Relaxed structures: P6322 Ni3N(0001) on Im-3m W(111)

1 cell of Ni3N(0001) on 1 of W(111), with [1-210] along [10-1]; the film is strained by −2.2% and −2.2% in the plane and +3.0% along its normal. The learned potential PET-MAD placed the film on the substrate, for up to three pairs of terminations. DFT then relaxed up to 6 Å on each side of the interface, with the rest of the substrate held and the rest of the film rigid, and the same atoms of each slab alone.

The interface (6 N, 18 Ni and 13 W atoms), relaxed in r2SCAN+rVV10:
37
Lattice="4.4673 0 0 -2.2336 3.8688 0 0 0 38.4" pbc="T T F"
W -2.229 3.865 7.144
W 2.24 1.286 7.874
W 0.004 2.573 8.662
W -2.23 3.867 9.631
W 2.237 1.288 10.547
W 0.002 2.579 11.457
W 0 0 12.38
W 2.237 1.288 13.305
W 0.003 2.574 14.202
W 2.234 3.864 15.117
W 2.233 1.27 16.029
W -0.006 2.582 16.977
W 4.45 0.014 17.723
Ni 2.265 1.628 18.655
Ni 0.292 3.306 19.48
Ni 0.106 1.036 19.781
N 1.808 0.86 20.439
Ni -1.162 3.43 21.624
Ni 3.224 0.889 21.686
Ni 1.094 2.162 21.683
N 1.822 3.478 22.724
Ni 0.316 0.918 23.813
Ni 2.6 2.195 23.824
Ni 0.316 3.455 23.821
N 1.82 0.902 24.894
Ni 3.319 0.924 25.985
Ni 1.05 2.189 25.985
Ni -1.145 3.461 25.983
N 1.819 3.481 27.066
Ni 0.325 0.928 28.141
Ni 2.591 2.181 28.138
Ni 0.308 3.46 28.137
N 1.82 0.901 29.253
Ni 3.344 0.898 30.327
Ni 1.062 2.224 30.323
Ni -1.174 3.452 30.328
N 1.823 3.482 31.275

The strained slab of P6322 Ni3N(0001) alone (6 N and 18 Ni atoms), relaxed in r2SCAN+rVV10:
24
Lattice="4.4673 0 0 -2.2336 3.8688 0 0 0 25.6" pbc="T T F"
Ni 0.261 0.884 6.953
Ni 2.607 2.22 6.95
Ni 0.364 3.394 6.957
N 1.819 0.88 7.815
Ni 3.311 0.908 9.041
Ni 1.059 2.155 9.041
Ni -1.129 3.444 9.039
N 1.824 3.462 10.09
Ni 0.326 0.904 11.187
Ni 2.594 2.172 11.19
Ni 0.322 3.44 11.187
N 1.825 0.882 12.264
Ni 3.324 0.903 13.356
Ni 1.054 2.169 13.355
Ni -1.14 3.441 13.353
N 1.824 3.461 14.436
Ni 0.33 0.908 15.511
Ni 2.595 2.16 15.509
Ni 0.312 3.439 15.508
N 1.825 0.881 16.623
Ni 3.348 0.878 17.697
Ni 1.067 2.204 17.693
Ni -1.17 3.432 17.699
N 1.827 3.462 18.646

The interface (6 N, 18 Ni and 13 W atoms), relaxed in r2SCAN+rVV10:
37
Lattice="4.4673 0 0 -2.2336 3.8688 0 0 0 38.4" pbc="T T F"
W -2.229 3.865 7.519
W 2.24 1.286 8.249
W 0.004 2.573 9.037
W -2.23 3.867 10.007
W 2.237 1.288 10.922
W 0.002 2.579 11.832
W 0 0 12.755
W 2.234 1.291 13.684
W -0.002 2.581 14.571
W 4.461 0.007 15.477
W 2.226 1.307 16.399
W -0.018 2.586 17.338
W 4.437 0.033 18.099
N -0.73 3.308 19.19
Ni 2.946 1.652 19.53
Ni 0.804 2.977 20.099
Ni 0.701 0.549 20.469
N 1.794 1.889 21.215
Ni 2.582 0.572 22.258
Ni 0.314 1.877 22.42
Ni 2.506 3.116 22.427
N -0.423 3.206 23.438
Ni 1.045 0.618 24.527
Ni 3.309 1.877 24.527
Ni 1.066 3.232 24.544
N 1.808 1.911 25.613
Ni 2.582 0.621 26.691
Ni 0.302 1.884 26.689
Ni 2.537 3.227 26.689
N -0.427 3.2 27.773
Ni 1.039 0.628 28.835
Ni 3.299 1.888 28.836
Ni 1.078 3.212 28.839
N 1.806 1.909 30.032
Ni 2.595 0.564 30.919
Ni 0.251 1.898 30.925
Ni 2.579 3.261 30.925

The strained slab of P6322 Ni3N(0001) alone (6 N and 18 Ni atoms), relaxed in r2SCAN+rVV10:
24
Lattice="4.4673 0 0 -2.2336 3.8688 0 0 0 25.6" pbc="T T F"
N -0.458 3.215 7.016
Ni 1.014 0.611 7.929
Ni 3.29 1.919 7.923
Ni 1.022 3.236 7.924
N 1.776 1.923 8.996
Ni 2.556 0.642 10.092
Ni 0.278 1.895 10.095
Ni 2.497 3.24 10.092
N -0.46 3.216 11.164
Ni 3.278 1.902 12.248
Ni 1.003 0.634 12.25
Ni 1.041 3.237 12.252
N 1.777 1.924 13.332
Ni 2.55 0.634 14.409
Ni 0.271 1.897 14.407
Ni 2.506 3.24 14.408
N -0.458 3.213 15.492
Ni 1.008 0.641 16.553
Ni 3.268 1.901 16.554
Ni 1.047 3.225 16.558
N 1.775 1.922 17.751
Ni 2.564 0.577 18.638
Ni 0.22 1.911 18.644
Ni 2.549 3.274 18.643
